Relaxed surfaces of SrSc4O6 (Cmcm)

Miller indices refer to the conventional cell with roughly a = 3.2 Å, b = 10.5 Å, c = 16.2 Å. A slab's termination, or an adsorbate's site, needn't be the most stable one. Unless it was free, the lattice is the bulk crystal's, which may come from another functional.

A (130) slab with O added as an adsorbate (49 O, 32 Sc and 8 Sr atoms), relaxed in RPBE with the first 58 atoms held:
89
Lattice="7.1648 0 0 0 16.3304 0 0 0 25.0721" pbc="T T F"
Sr 1.122 4.083 6.282
O 3.602 4.083 6.406
O 6.279 2.451 6.842
O 6.279 5.715 6.842
Sc 4.223 2.26 7.065
Sc 4.223 5.906 7.065
O 2.116 1.318 7.412
O 2.116 6.847 7.412
Sc 7.044 0.733 7.605
Sc 7.044 7.432 7.605
O 4.961 0.022 7.761
O 4.961 8.143 7.761
Sc 2.848 8.769 8.007
Sc 2.848 15.727 8.007
O 0.667 9.387 8.194
O 0.667 15.108 8.194
Sc 5.738 10.302 8.483
Sr 1.787 12.248 8.513
Sc 5.738 14.194 8.483
O 3.656 10.575 8.672
O 6.427 12.248 8.663
O 3.656 13.92 8.672
O 1.5 4.083 8.754
Sr 6.244 4.083 8.847
O 4.162 2.544 9.122
O 4.162 5.621 9.122
Sc 2.047 2.207 9.392
Sc 2.047 5.959 9.392
O 7.135 1.394 9.663
O 7.135 6.771 9.663
Sc 4.992 0.687 9.885
Sc 4.992 7.479 9.885
O 2.836 0 10.097
O 2.836 8.165 10.097
Sc 0.681 8.852 10.309
Sc 0.681 15.644 10.309
O 5.702 9.559 10.532
O 5.702 14.936 10.532
Sc 3.611 10.323 10.803
Sc 3.611 14.173 10.803
O 1.486 10.656 11.042
O 1.486 13.84 11.042
Sr 4.054 4.083 11.205
O 6.523 4.083 11.28
O 4.149 12.248 11.293
Sr 6.619 12.248 11.367
O 2.022 2.49 11.53
O 2.022 5.675 11.53
Sc 7.061 2.158 11.769
Sc 7.061 6.007 11.769
O 4.971 1.394 12.041
O 4.971 6.771 12.041
Sc 2.827 0.687 12.263
Sc 2.827 7.479 12.263
O 0.672 0 12.475
O 0.672 8.165 12.475
Sc 5.681 8.852 12.687
Sc 5.681 15.644 12.687
O 3.56 9.526 12.921
O 3.536 14.928 12.912
Sc 1.411 10.4 13.185
Sc 1.471 14.127 13.176
O 6.515 10.624 13.518
O 6.519 13.767 13.463
Sr 4.474 12.201 13.761
O 2.028 12.255 13.8
O 7.022 2.417 13.904
O 4.231 4.051 13.895
Sr 1.701 4.162 14.01
O 7.015 5.815 14.014
Sc 4.936 6.001 14.046
Sc 4.93 2.116 14.086
O 2.853 1.196 14.381
O 2.885 6.927 14.364
Sc 0.674 0.612 14.561
O 5.482 8.021 14.569
O 5.717 16.305 14.808
Sc 0.45 7.701 14.959
Sc 3.589 8.891 14.966
O 1.644 9.546 14.997
Sc 3.638 15.578 14.97
O 1.397 15.012 15.157
Sc 6.482 14.062 15.526
O 4.416 13.857 15.725
Sc 6.441 10.36 15.812
O 4.386 10.56 15.799
Sr 2.399 12.209 16.283
O 7.111 12.28 16.263
O 7.012 8.646 16.577

A (130) slab with O added as an adsorbate (49 O, 32 Sc and 8 Sr atoms), relaxed in RPBE with the first 58 atoms held:
89
Lattice="7.1648 0 0 0 16.3304 0 0 0 25.0721" pbc="T T F"
Sr 1.122 4.083 6.282
O 3.602 4.083 6.406
O 6.279 2.451 6.842
O 6.279 5.715 6.842
Sc 4.223 2.26 7.065
Sc 4.223 5.906 7.065
O 2.116 1.318 7.412
O 2.116 6.847 7.412
Sc 7.044 0.733 7.605
Sc 7.044 7.432 7.605
O 4.961 0.022 7.761
O 4.961 8.143 7.761
Sc 2.848 8.769 8.007
Sc 2.848 15.727 8.007
O 0.667 9.387 8.194
O 0.667 15.108 8.194
Sc 5.738 10.302 8.483
Sr 1.787 12.248 8.513
Sc 5.738 14.194 8.483
O 3.656 10.575 8.672
O 6.427 12.248 8.663
O 3.656 13.92 8.672
O 1.5 4.083 8.754
Sr 6.244 4.083 8.847
O 4.162 2.544 9.122
O 4.162 5.621 9.122
Sc 2.047 2.207 9.392
Sc 2.047 5.959 9.392
O 7.135 1.394 9.663
O 7.135 6.771 9.663
Sc 4.992 0.687 9.885
Sc 4.992 7.479 9.885
O 2.836 0 10.097
O 2.836 8.165 10.097
Sc 0.681 8.852 10.309
Sc 0.681 15.644 10.309
O 5.702 9.559 10.532
O 5.702 14.936 10.532
Sc 3.611 10.323 10.803
Sc 3.611 14.173 10.803
O 1.486 10.656 11.042
O 1.486 13.84 11.042
Sr 4.054 4.083 11.205
O 6.523 4.083 11.28
O 4.149 12.248 11.293
Sr 6.619 12.248 11.367
O 2.022 2.49 11.53
O 2.022 5.675 11.53
Sc 7.061 2.158 11.769
Sc 7.061 6.007 11.769
O 4.971 1.394 12.041
O 4.971 6.771 12.041
Sc 2.827 0.687 12.263
Sc 2.827 7.479 12.263
O 0.672 0 12.475
O 0.672 8.165 12.475
Sc 5.681 8.852 12.687
Sc 5.681 15.644 12.687
O 3.535 9.545 12.947
O 3.525 14.919 12.916
Sc 1.431 10.278 13.19
Sc 1.462 14.071 13.185
O 6.505 13.777 13.442
O 6.488 10.683 13.461
Sr 4.416 12.218 13.728
O 6.947 5.753 13.798
O 1.99 12.204 13.807
O 6.994 2.394 13.967
O 4.228 4.078 14.033
Sc 4.915 2.145 14.099
Sc 4.93 6.013 14.074
O 2.982 6.999 14.286
O 2.844 1.164 14.408
Sc 0.662 0.587 14.539
Sr 1.59 4.254 14.683
O 5.658 8.15 14.816
O 5.7 16.277 14.81
Sc 0.661 7.308 14.98
Sc 3.581 8.913 14.996
Sc 3.621 15.564 14.972
O 1.393 14.981 15.144
O 1.384 9.461 15.236
Sc 6.465 10.392 15.498
Sc 6.441 14.048 15.508
O 4.39 13.847 15.727
O 4.399 10.594 15.763
O 1.057 6.022 16.218
O 7.062 12.224 16.16
Sr 2.368 12.219 16.279

A (130) slab (48 O, 32 Sc and 8 Sr atoms), relaxed in RPBE with the first 58 atoms held:
88
Lattice="7.1648 0 0 0 16.3304 0 0 0 25.0721" pbc="T T F"
Sr 1.122 4.083 6.282
O 3.602 4.083 6.406
O 6.279 2.451 6.842
O 6.279 5.715 6.842
Sc 4.223 2.26 7.065
Sc 4.223 5.906 7.065
O 2.116 1.318 7.412
O 2.116 6.847 7.412
Sc 7.044 0.733 7.605
Sc 7.044 7.432 7.605
O 4.961 0.022 7.761
O 4.961 8.143 7.761
Sc 2.848 8.769 8.007
Sc 2.848 15.727 8.007
O 0.667 9.387 8.194
O 0.667 15.108 8.194
Sc 5.738 10.302 8.483
Sr 1.787 12.248 8.513
Sc 5.738 14.194 8.483
O 3.656 10.575 8.672
O 6.427 12.248 8.663
O 3.656 13.92 8.672
O 1.5 4.083 8.754
Sr 6.244 4.083 8.847
O 4.162 2.544 9.122
O 4.162 5.621 9.122
Sc 2.047 2.207 9.392
Sc 2.047 5.959 9.392
O 7.135 1.394 9.663
O 7.135 6.771 9.663
Sc 4.992 0.687 9.885
Sc 4.992 7.479 9.885
O 2.836 0 10.097
O 2.836 8.165 10.097
Sc 0.681 8.852 10.309
Sc 0.681 15.644 10.309
O 5.702 9.559 10.532
O 5.702 14.936 10.532
Sc 3.611 10.323 10.803
Sc 3.611 14.173 10.803
O 1.486 10.656 11.042
O 1.486 13.84 11.042
Sr 4.054 4.083 11.205
O 6.523 4.083 11.28
O 4.149 12.248 11.293
Sr 6.619 12.248 11.367
O 2.022 2.49 11.53
O 2.022 5.675 11.53
Sc 7.061 2.158 11.769
Sc 7.061 6.007 11.769
O 4.971 1.394 12.041
O 4.971 6.771 12.041
Sc 2.827 0.687 12.263
Sc 2.827 7.479 12.263
O 0.672 0 12.475
O 0.672 8.165 12.475
Sc 5.681 8.852 12.687
Sc 5.681 15.644 12.687
O 3.532 9.571 12.916
O 3.533 14.918 12.915
Sc 1.46 10.373 13.179
Sc 1.461 14.126 13.178
O 6.507 10.709 13.45
O 6.507 13.785 13.45
Sr 4.425 12.25 13.723
O 2.003 12.248 13.82
O 7.016 2.411 13.902
O 4.246 4.081 13.907
O 7.016 5.755 13.902
Sr 1.72 4.081 14.049
Sc 4.932 2.13 14.086
Sc 4.932 6.024 14.089
O 2.838 1.222 14.385
O 2.845 6.946 14.378
Sc 0.662 0.604 14.557
Sc 0.658 7.562 14.561
O 5.71 8.188 14.813
O 5.714 16.309 14.816
Sc 3.628 8.9 14.967
Sc 3.627 15.595 14.963
O 1.388 9.484 15.161
O 1.386 15.011 15.165
Sc 6.451 10.428 15.506
Sc 6.45 14.073 15.502
O 4.394 10.616 15.733
O 4.393 13.881 15.733
O 7.07 12.248 16.168
Sr 2.385 12.249 16.288

A (130) slab with CO added as an adsorbate (1 C, 49 O, 32 Sc and 8 Sr atoms), relaxed in RPBE with the first 58 atoms held:
90
Lattice="7.1648 0 0 0 16.3304 0 0 0 25.0721" pbc="T T F"
Sr 1.122 4.083 6.282
O 3.602 4.083 6.406
O 6.279 2.451 6.842
O 6.279 5.715 6.842
Sc 4.223 2.26 7.065
Sc 4.223 5.906 7.065
O 2.116 1.318 7.412
O 2.116 6.847 7.412
Sc 7.044 0.733 7.605
Sc 7.044 7.432 7.605
O 4.961 0.022 7.761
O 4.961 8.143 7.761
Sc 2.848 8.769 8.007
Sc 2.848 15.727 8.007
O 0.667 9.387 8.194
O 0.667 15.108 8.194
Sc 5.738 10.302 8.483
Sr 1.787 12.248 8.513
Sc 5.738 14.194 8.483
O 3.656 10.575 8.672
O 6.427 12.248 8.663
O 3.656 13.92 8.672
O 1.5 4.083 8.754
Sr 6.244 4.083 8.847
O 4.162 2.544 9.122
O 4.162 5.621 9.122
Sc 2.047 2.207 9.392
Sc 2.047 5.959 9.392
O 7.135 1.394 9.663
O 7.135 6.771 9.663
Sc 4.992 0.687 9.885
Sc 4.992 7.479 9.885
O 2.836 0 10.097
O 2.836 8.165 10.097
Sc 0.681 8.852 10.309
Sc 0.681 15.644 10.309
O 5.702 9.559 10.532
O 5.702 14.936 10.532
Sc 3.611 10.323 10.803
Sc 3.611 14.173 10.803
O 1.486 10.656 11.042
O 1.486 13.84 11.042
Sr 4.054 4.083 11.205
O 6.523 4.083 11.28
O 4.149 12.248 11.293
Sr 6.619 12.248 11.367
O 2.022 2.49 11.53
O 2.022 5.675 11.53
Sc 7.061 2.158 11.769
Sc 7.061 6.007 11.769
O 4.971 1.394 12.041
O 4.971 6.771 12.041
Sc 2.827 0.687 12.263
Sc 2.827 7.479 12.263
O 0.672 0 12.475
O 0.672 8.165 12.475
Sc 5.681 8.852 12.687
Sc 5.681 15.644 12.687
O 3.534 9.521 12.932
O 3.535 14.941 12.913
Sc 1.419 10.417 13.185
Sc 1.478 14.124 13.175
O 6.519 10.633 13.437
O 6.521 13.774 13.451
Sr 4.496 12.177 13.779
O 2.046 12.263 13.788
O 7.025 2.42 13.914
O 4.243 4.065 13.915
O 7.016 5.772 13.93
Sr 1.718 4.132 13.962
Sc 4.931 2.117 14.081
Sc 4.95 6.017 14.065
O 2.861 6.923 14.335
O 2.848 1.205 14.387
Sc 0.668 0.604 14.54
O 5.508 8.082 14.653
O 5.703 0.001 14.802
Sc 0.582 7.601 14.809
Sc 3.564 8.889 14.993
Sc 3.638 15.567 14.974
O 1.586 9.619 15.061
O 1.383 15.019 15.164
Sc 6.493 14.026 15.517
O 4.421 13.861 15.723
Sc 6.467 10.249 15.788
O 4.398 10.534 15.797
O 7.096 12.243 16.162
Sr 2.37 12.129 16.274
C 0.177 8.333 16.8
O 7.031 9.18 17.663

A (130) slab with CO added as an adsorbate (1 C, 49 O, 32 Sc and 8 Sr atoms), relaxed in RPBE with the first 58 atoms held:
90
Lattice="7.1648 0 0 0 16.3304 0 0 0 25.0721" pbc="T T F"
Sr 1.122 4.083 6.282
O 3.602 4.083 6.406
O 6.279 2.451 6.842
O 6.279 5.715 6.842
Sc 4.223 2.26 7.065
Sc 4.223 5.906 7.065
O 2.116 1.318 7.412
O 2.116 6.847 7.412
Sc 7.044 0.733 7.605
Sc 7.044 7.432 7.605
O 4.961 0.022 7.761
O 4.961 8.143 7.761
Sc 2.848 8.769 8.007
Sc 2.848 15.727 8.007
O 0.667 9.387 8.194
O 0.667 15.108 8.194
Sc 5.738 10.302 8.483
Sr 1.787 12.248 8.513
Sc 5.738 14.194 8.483
O 3.656 10.575 8.672
O 6.427 12.248 8.663
O 3.656 13.92 8.672
O 1.5 4.083 8.754
Sr 6.244 4.083 8.847
O 4.162 2.544 9.122
O 4.162 5.621 9.122
Sc 2.047 2.207 9.392
Sc 2.047 5.959 9.392
O 7.135 1.394 9.663
O 7.135 6.771 9.663
Sc 4.992 0.687 9.885
Sc 4.992 7.479 9.885
O 2.836 0 10.097
O 2.836 8.165 10.097
Sc 0.681 8.852 10.309
Sc 0.681 15.644 10.309
O 5.702 9.559 10.532
O 5.702 14.936 10.532
Sc 3.611 10.323 10.803
Sc 3.611 14.173 10.803
O 1.486 10.656 11.042
O 1.486 13.84 11.042
Sr 4.054 4.083 11.205
O 6.523 4.083 11.28
O 4.149 12.248 11.293
Sr 6.619 12.248 11.367
O 2.022 2.49 11.53
O 2.022 5.675 11.53
Sc 7.061 2.158 11.769
Sc 7.061 6.007 11.769
O 4.971 1.394 12.041
O 4.971 6.771 12.041
Sc 2.827 0.687 12.263
Sc 2.827 7.479 12.263
O 0.672 0 12.475
O 0.672 8.165 12.475
Sc 5.681 8.852 12.687
Sc 5.681 15.644 12.687
O 3.602 9.475 12.72
O 3.523 14.927 12.918
Sc 1.476 14.062 13.192
Sc 1.492 10.266 13.317
O 6.475 10.679 13.416
O 6.507 13.777 13.439
O 2.025 12.229 13.822
Sr 4.412 12.175 13.761
O 7.027 2.405 13.925
Sr 1.742 4.119 13.93
O 7.029 5.73 13.925
O 4.234 3.996 13.99
Sc 4.926 2.106 14.086
O 2.795 6.854 14.173
O 2.839 1.176 14.392
Sc 0.667 0.591 14.514
Sc 4.911 5.96 14.503
Sc 0.711 7.523 14.63
O 5.811 8.229 14.61
O 5.692 16.319 14.806
Sc 3.606 15.527 14.977
O 1.375 15.025 15.151
C 1.458 9.493 15.301
Sc 6.408 10.342 15.48
Sc 6.47 14.026 15.498
Sc 3.637 8.4 15.647
O 4.419 13.844 15.703
O 4.425 10.319 15.957
O 7.006 12.231 16.134
O 4.452 6.633 16.223
O 1.597 8.439 16.318
Sr 2.325 11.877 16.31

A (130) slab with N added as an adsorbate (1 N, 48 O, 32 Sc and 8 Sr atoms), relaxed in RPBE with the first 58 atoms held:
89
Lattice="7.1648 0 0 0 16.3304 0 0 0 25.0721" pbc="T T F"
Sr 1.122 4.083 6.282
O 3.602 4.083 6.406
O 6.279 2.451 6.842
O 6.279 5.715 6.842
Sc 4.223 2.26 7.065
Sc 4.223 5.906 7.065
O 2.116 1.318 7.412
O 2.116 6.847 7.412
Sc 7.044 0.733 7.605
Sc 7.044 7.432 7.605
O 4.961 0.022 7.761
O 4.961 8.143 7.761
Sc 2.848 8.769 8.007
Sc 2.848 15.727 8.007
O 0.667 9.387 8.194
O 0.667 15.108 8.194
Sc 5.738 10.302 8.483
Sr 1.787 12.248 8.513
Sc 5.738 14.194 8.483
O 3.656 10.575 8.672
O 6.427 12.248 8.663
O 3.656 13.92 8.672
O 1.5 4.083 8.754
Sr 6.244 4.083 8.847
O 4.162 2.544 9.122
O 4.162 5.621 9.122
Sc 2.047 2.207 9.392
Sc 2.047 5.959 9.392
O 7.135 1.394 9.663
O 7.135 6.771 9.663
Sc 4.992 0.687 9.885
Sc 4.992 7.479 9.885
O 2.836 0 10.097
O 2.836 8.165 10.097
Sc 0.681 8.852 10.309
Sc 0.681 15.644 10.309
O 5.702 9.559 10.532
O 5.702 14.936 10.532
Sc 3.611 10.323 10.803
Sc 3.611 14.173 10.803
O 1.486 10.656 11.042
O 1.486 13.84 11.042
Sr 4.054 4.083 11.205
O 6.523 4.083 11.28
O 4.149 12.248 11.293
Sr 6.619 12.248 11.367
O 2.022 2.49 11.53
O 2.022 5.675 11.53
Sc 7.061 2.158 11.769
Sc 7.061 6.007 11.769
O 4.971 1.394 12.041
O 4.971 6.771 12.041
Sc 2.827 0.687 12.263
Sc 2.827 7.479 12.263
O 0.672 0 12.475
O 0.672 8.165 12.475
Sc 5.681 8.852 12.687
Sc 5.681 15.644 12.687
O 3.494 9.53 12.925
O 3.56 15.034 12.942
Sc 1.461 10.492 13.228
O 6.478 13.866 13.215
Sc 1.302 14.237 13.199
O 6.51 10.687 13.485
O 6.947 2.513 13.747
O 1.914 12.346 13.839
O 4.241 4.143 13.914
O 7.019 5.722 13.907
Sr 4.424 12.419 13.963
Sc 4.933 6.031 14.09
O 3.1 1.338 14.206
Sc 5.038 2.234 14.15
Sr 1.741 3.709 14.22
O 2.857 6.965 14.387
Sc 0.719 7.473 14.473
O 5.518 0.082 14.706
O 5.708 8.128 14.793
Sc 3.523 8.954 14.99
O 1.381 9.382 15.105
O 1.591 15.158 15.057
Sc 3.583 15.739 15.069
Sc 6.418 10.201 15.525
O 4.423 10.533 15.688
Sc 7.155 16.058 15.925
O 4.072 13.946 16.006
Sr 1.672 13.102 16.498
O 6.789 11.792 16.631
Sc 5.604 13.338 17.202
N 6.955 14.694 17.268

A (130) slab with N added as an adsorbate (1 N, 48 O, 32 Sc and 8 Sr atoms), relaxed in RPBE with the first 58 atoms held:
89
Lattice="7.1648 0 0 0 16.3304 0 0 0 25.0721" pbc="T T F"
Sr 1.122 4.083 6.282
O 3.602 4.083 6.406
O 6.279 2.451 6.842
O 6.279 5.715 6.842
Sc 4.223 2.26 7.065
Sc 4.223 5.906 7.065
O 2.116 1.318 7.412
O 2.116 6.847 7.412
Sc 7.044 0.733 7.605
Sc 7.044 7.432 7.605
O 4.961 0.022 7.761
O 4.961 8.143 7.761
Sc 2.848 8.769 8.007
Sc 2.848 15.727 8.007
O 0.667 9.387 8.194
O 0.667 15.108 8.194
Sc 5.738 10.302 8.483
Sr 1.787 12.248 8.513
Sc 5.738 14.194 8.483
O 3.656 10.575 8.672
O 6.427 12.248 8.663
O 3.656 13.92 8.672
O 1.5 4.083 8.754
Sr 6.244 4.083 8.847
O 4.162 2.544 9.122
O 4.162 5.621 9.122
Sc 2.047 2.207 9.392
Sc 2.047 5.959 9.392
O 7.135 1.394 9.663
O 7.135 6.771 9.663
Sc 4.992 0.687 9.885
Sc 4.992 7.479 9.885
O 2.836 0 10.097
O 2.836 8.165 10.097
Sc 0.681 8.852 10.309
Sc 0.681 15.644 10.309
O 5.702 9.559 10.532
O 5.702 14.936 10.532
Sc 3.611 10.323 10.803
Sc 3.611 14.173 10.803
O 1.486 10.656 11.042
O 1.486 13.84 11.042
Sr 4.054 4.083 11.205
O 6.523 4.083 11.28
O 4.149 12.248 11.293
Sr 6.619 12.248 11.367
O 2.022 2.49 11.53
O 2.022 5.675 11.53
Sc 7.061 2.158 11.769
Sc 7.061 6.007 11.769
O 4.971 1.394 12.041
O 4.971 6.771 12.041
Sc 2.827 0.687 12.263
Sc 2.827 7.479 12.263
O 0.672 0 12.475
O 0.672 8.165 12.475
Sc 5.681 8.852 12.687
Sc 5.681 15.644 12.687
O 3.521 9.557 12.915
O 3.521 14.939 12.914
Sc 1.466 10.383 13.181
Sc 1.466 14.112 13.181
O 6.495 10.703 13.426
O 6.495 13.792 13.426
O 4.106 4.084 13.596
Sr 4.426 12.247 13.727
O 2.004 12.248 13.804
O 7.095 2.368 13.89
O 7.095 5.798 13.889
Sr 1.698 4.083 14.027
O 2.765 1.123 14.439
O 2.766 7.041 14.439
Sc 0.661 0.573 14.52
Sc 0.661 7.592 14.52
Sc 5.083 2.639 14.656
Sc 5.08 5.533 14.653
O 5.749 8.281 14.876
O 5.749 16.213 14.877
Sc 3.646 8.9 14.964
Sc 3.647 15.596 14.964
O 1.36 9.525 15.183
O 1.36 14.969 15.183
Sc 6.44 10.415 15.488
Sc 6.439 14.08 15.487
O 4.374 10.632 15.733
O 4.373 13.863 15.732
N 5.408 4.087 15.876
O 7.048 12.248 16.149
Sr 2.358 12.249 16.28

A (130) slab with H added as an adsorbate (1 H, 48 O, 32 Sc and 8 Sr atoms), relaxed in RPBE with the first 58 atoms held:
89
Lattice="7.1648 0 0 0 16.3304 0 0 0 25.0721" pbc="T T F"
Sr 1.122 4.083 6.282
O 3.602 4.083 6.406
O 6.279 2.451 6.842
O 6.279 5.715 6.842
Sc 4.223 2.26 7.065
Sc 4.223 5.906 7.065
O 2.116 1.318 7.412
O 2.116 6.847 7.412
Sc 7.044 0.733 7.605
Sc 7.044 7.432 7.605
O 4.961 0.022 7.761
O 4.961 8.143 7.761
Sc 2.848 8.769 8.007
Sc 2.848 15.727 8.007
O 0.667 9.387 8.194
O 0.667 15.108 8.194
Sc 5.738 10.302 8.483
Sr 1.787 12.248 8.513
Sc 5.738 14.194 8.483
O 3.656 10.575 8.672
O 6.427 12.248 8.663
O 3.656 13.92 8.672
O 1.5 4.083 8.754
Sr 6.244 4.083 8.847
O 4.162 2.544 9.122
O 4.162 5.621 9.122
Sc 2.047 2.207 9.392
Sc 2.047 5.959 9.392
O 7.135 1.394 9.663
O 7.135 6.771 9.663
Sc 4.992 0.687 9.885
Sc 4.992 7.479 9.885
O 2.836 0 10.097
O 2.836 8.165 10.097
Sc 0.681 8.852 10.309
Sc 0.681 15.644 10.309
O 5.702 9.559 10.532
O 5.702 14.936 10.532
Sc 3.611 10.323 10.803
Sc 3.611 14.173 10.803
O 1.486 10.656 11.042
O 1.486 13.84 11.042
Sr 4.054 4.083 11.205
O 6.523 4.083 11.28
O 4.149 12.248 11.293
Sr 6.619 12.248 11.367
O 2.022 2.49 11.53
O 2.022 5.675 11.53
Sc 7.061 2.158 11.769
Sc 7.061 6.007 11.769
O 4.971 1.394 12.041
O 4.971 6.771 12.041
Sc 2.827 0.687 12.263
Sc 2.827 7.479 12.263
O 0.672 0 12.475
O 0.672 8.165 12.475
Sc 5.681 8.852 12.687
Sc 5.681 15.644 12.687
O 3.536 9.562 12.924
O 3.529 14.921 12.914
Sc 1.449 10.322 13.181
Sc 1.46 14.095 13.182
O 6.508 13.783 13.448
O 6.497 10.697 13.457
Sr 4.422 12.231 13.726
O 6.979 5.758 13.834
O 1.998 12.222 13.818
O 7.015 2.414 13.938
O 4.223 4.084 13.984
Sc 4.925 2.132 14.089
Sc 4.918 6.035 14.061
O 2.903 6.965 14.333
O 2.84 1.201 14.398
Sr 1.666 4.181 14.353
Sc 0.662 0.593 14.558
Sc 0.663 7.436 14.73
O 5.703 8.148 14.827
O 5.706 16.302 14.807
Sc 3.607 8.913 14.966
Sc 3.628 15.591 14.969
O 1.402 14.989 15.144
O 1.363 9.435 15.191
Sc 6.464 10.404 15.495
Sc 6.444 14.056 15.516
O 4.394 13.865 15.725
O 4.397 10.596 15.757
H 1.018 6.125 16.177
O 7.07 12.229 16.164
Sr 2.383 12.294 16.289

A (130) slab with H added as an adsorbate (1 H, 48 O, 32 Sc and 8 Sr atoms), relaxed in RPBE with the first 58 atoms held:
89
Lattice="7.1648 0 0 0 16.3304 0 0 0 25.0721" pbc="T T F"
Sr 1.122 4.083 6.282
O 3.602 4.083 6.406
O 6.279 2.451 6.842
O 6.279 5.715 6.842
Sc 4.223 2.26 7.065
Sc 4.223 5.906 7.065
O 2.116 1.318 7.412
O 2.116 6.847 7.412
Sc 7.044 0.733 7.605
Sc 7.044 7.432 7.605
O 4.961 0.022 7.761
O 4.961 8.143 7.761
Sc 2.848 8.769 8.007
Sc 2.848 15.727 8.007
O 0.667 9.387 8.194
O 0.667 15.108 8.194
Sc 5.738 10.302 8.483
Sr 1.787 12.248 8.513
Sc 5.738 14.194 8.483
O 3.656 10.575 8.672
O 6.427 12.248 8.663
O 3.656 13.92 8.672
O 1.5 4.083 8.754
Sr 6.244 4.083 8.847
O 4.162 2.544 9.122
O 4.162 5.621 9.122
Sc 2.047 2.207 9.392
Sc 2.047 5.959 9.392
O 7.135 1.394 9.663
O 7.135 6.771 9.663
Sc 4.992 0.687 9.885
Sc 4.992 7.479 9.885
O 2.836 0 10.097
O 2.836 8.165 10.097
Sc 0.681 8.852 10.309
Sc 0.681 15.644 10.309
O 5.702 9.559 10.532
O 5.702 14.936 10.532
Sc 3.611 10.323 10.803
Sc 3.611 14.173 10.803
O 1.486 10.656 11.042
O 1.486 13.84 11.042
Sr 4.054 4.083 11.205
O 6.523 4.083 11.28
O 4.149 12.248 11.293
Sr 6.619 12.248 11.367
O 2.022 2.49 11.53
O 2.022 5.675 11.53
Sc 7.061 2.158 11.769
Sc 7.061 6.007 11.769
O 4.971 1.394 12.041
O 4.971 6.771 12.041
Sc 2.827 0.687 12.263
Sc 2.827 7.479 12.263
O 0.672 0 12.475
O 0.672 8.165 12.475
Sc 5.681 8.852 12.687
Sc 5.681 15.644 12.687
O 3.531 9.551 12.933
O 3.538 14.921 12.908
Sc 1.442 10.405 13.177
Sc 1.468 14.138 13.173
O 6.514 10.664 13.501
O 6.515 13.772 13.454
Sr 4.456 12.227 13.74
O 2.023 12.257 13.812
O 7.02 2.413 13.902
O 4.241 4.065 13.91
O 7.027 5.798 13.947
Sr 1.711 4.112 14.009
Sc 4.934 2.115 14.09
Sc 4.912 6.014 14.063
O 2.841 1.212 14.384
O 2.893 6.938 14.357
Sc 0.676 0.607 14.568
Sc 0.502 7.644 14.712
O 5.572 8.074 14.686
O 5.727 16.291 14.819
Sc 3.591 8.904 14.961
O 1.521 9.516 15.042
Sc 3.636 15.593 14.961
O 1.396 15.001 15.167
Sc 6.46 14.09 15.502
Sc 6.463 10.402 15.661
O 4.403 13.865 15.725
O 4.416 10.58 15.763
O 7.086 12.25 16.202
Sr 2.393 12.291 16.278
H 7.007 8.712 16.68

A (130) slab with OH added as an adsorbate (1 H, 49 O, 32 Sc and 8 Sr atoms), relaxed in RPBE with the first 58 atoms held:
90
Lattice="7.1648 0 0 0 16.3304 0 0 0 25.0721" pbc="T T F"
Sr 1.122 4.083 6.282
O 3.602 4.083 6.406
O 6.279 2.451 6.842
O 6.279 5.715 6.842
Sc 4.223 2.26 7.065
Sc 4.223 5.906 7.065
O 2.116 1.318 7.412
O 2.116 6.847 7.412
Sc 7.044 0.733 7.605
Sc 7.044 7.432 7.605
O 4.961 0.022 7.761
O 4.961 8.143 7.761
Sc 2.848 8.769 8.007
Sc 2.848 15.727 8.007
O 0.667 9.387 8.194
O 0.667 15.108 8.194
Sc 5.738 10.302 8.483
Sr 1.787 12.248 8.513
Sc 5.738 14.194 8.483
O 3.656 10.575 8.672
O 6.427 12.248 8.663
O 3.656 13.92 8.672
O 1.5 4.083 8.754
Sr 6.244 4.083 8.847
O 4.162 2.544 9.122
O 4.162 5.621 9.122
Sc 2.047 2.207 9.392
Sc 2.047 5.959 9.392
O 7.135 1.394 9.663
O 7.135 6.771 9.663
Sc 4.992 0.687 9.885
Sc 4.992 7.479 9.885
O 2.836 0 10.097
O 2.836 8.165 10.097
Sc 0.681 8.852 10.309
Sc 0.681 15.644 10.309
O 5.702 9.559 10.532
O 5.702 14.936 10.532
Sc 3.611 10.323 10.803
Sc 3.611 14.173 10.803
O 1.486 10.656 11.042
O 1.486 13.84 11.042
Sr 4.054 4.083 11.205
O 6.523 4.083 11.28
O 4.149 12.248 11.293
Sr 6.619 12.248 11.367
O 2.022 2.49 11.53
O 2.022 5.675 11.53
Sc 7.061 2.158 11.769
Sc 7.061 6.007 11.769
O 4.971 1.394 12.041
O 4.971 6.771 12.041
Sc 2.827 0.687 12.263
Sc 2.827 7.479 12.263
O 0.672 0 12.475
O 0.672 8.165 12.475
Sc 5.681 8.852 12.687
Sc 5.681 15.644 12.687
O 3.537 9.557 12.923
O 3.527 14.925 12.917
Sc 1.445 10.318 13.182
Sc 1.461 14.094 13.182
O 6.507 13.782 13.447
O 6.495 10.696 13.456
Sr 4.421 12.232 13.725
O 6.973 5.761 13.826
O 1.997 12.221 13.82
O 7.008 2.41 13.935
O 4.213 4.087 13.997
Sc 4.921 2.143 14.102
Sc 4.913 6.023 14.065
O 2.926 6.983 14.327
O 2.846 1.195 14.384
Sr 1.633 4.167 14.45
Sc 0.653 0.591 14.567
Sc 0.648 7.415 14.782
O 5.712 8.16 14.814
O 5.705 16.296 14.803
Sc 3.599 8.924 14.967
Sc 3.629 15.596 14.98
O 1.395 14.987 15.145
O 1.368 9.415 15.187
Sc 6.456 10.409 15.498
Sc 6.445 14.056 15.513
O 4.393 13.867 15.725
O 4.394 10.605 15.757
O 7.071 12.232 16.165
O 0.944 6.003 16.265
Sr 2.383 12.312 16.297
H 1.421 6.165 17.092
